Crystal record: BaNbAs2 (P63/mmc)

This crystal was derived from BaHfAs2 (P63/mmc; itself a constructed crystal) by replacing Hf by Nb.

How was it computed?
VASP relaxed the cell in r2SCAN, with PBE PAW potentials (As, Nb_sv, Ba_sv_GW), a 520 eV cutoff, Gaussian smearing of 0.1 eV. That geometry also served for the hybrid HSE06 (VASP). A copy was also relaxed with PBEsol (GPAW) and the machine-learned potential SevenNet-l3i5.

Computing times, on virtual CPUs of a shared AMD EPYC server
Method | k-points | One run
r2SCAN (VASP) | 11×11×3 | not given
r2SCAN (GPAW) | 11×11×3 | 2.7 min on 6 CPUs
PBEsol (GPAW) | 11×11×3 | 2.4 min on 2 CPUs
HSE06 (VASP) | 10×10×2 | not given
SevenNet-l3i5 | n/a | under 1 s on 1 CPU
PBEsol+DMFT (w2dynamics) | 10×10×2 | not given
One run is the wall time to compute the 8-atom cell from scratch, at fixed geometry with those k-points, plus any analysis of its bands, orbitals and charges, which differs between methods. HSE06 (VASP) takes its exact exchange from every second k-point along each axis. DMFT's k-points and times are for primitive cells, which can have fewer atoms, and one run covers its bands and all the iterations of its loop.

HSE06 tends to make a metal's bands too wide and its moments too large, so a GGA is often nearer to measurement. The density of states is a broadened average over interpolated bands, and can be 20% or more from the value at the Fermi level itself.

Where are the atoms?
The crystal is hexagonal (P63/mmc). Its primitive cell in extended XYZ format, in Å:
8
Lattice="3.899 0 0 -1.9495 3.3766 0 0 0 14.872" pbc="T T T"
As 0 2.251 8.89
As 1.95 1.126 5.982
As 1.95 1.126 1.454
As 0 2.251 13.418
Ba 0 2.251 3.718
Ba 1.95 1.126 11.154
Nb 0 0 0
Nb 0 0 7.436

What does the calculation predict?
Property | r2SCAN | HSE06 | PBEsol | SevenNet-l3i5
Formation energy (eV/atom) | −0.872 | n/a | −0.710 | −0.735
Volume per atom (Å³) | 24.47 | n/a | 23.64 | 25.69
Bulk modulus (GPa) | n/a | n/a | n/a | 63
Density of states at E_F (states/eV per atom) | 0.60 | 0.49 | 0.59 | n/a

It has no band gap in r2SCAN, and the states at the Fermi level are mainly Nb d. It has none in HSE06 either. VdW-DF2 in the program VASP disagrees on the density of states at E_F, giving 0.80 states/eV per atom. Dynamical mean-field theory (PBEsol+DMFT in w2dynamics; U = 3 eV and J = 0.48 eV on Nb d; a static U of 2 eV on As p) describes the paramagnet at 600 K. Such results depend on U and J, and some true Mott insulators stay metals. The paramagnet is a Fermi liquid. It has a mass enhancement of 1.2 and no large unscreened d moment.

What is known of its stability?
At 0 K, SevenNet-l3i5 finds it unstable, with imaginary vibration in a supercell of 32 atoms (down to 67i cm⁻¹).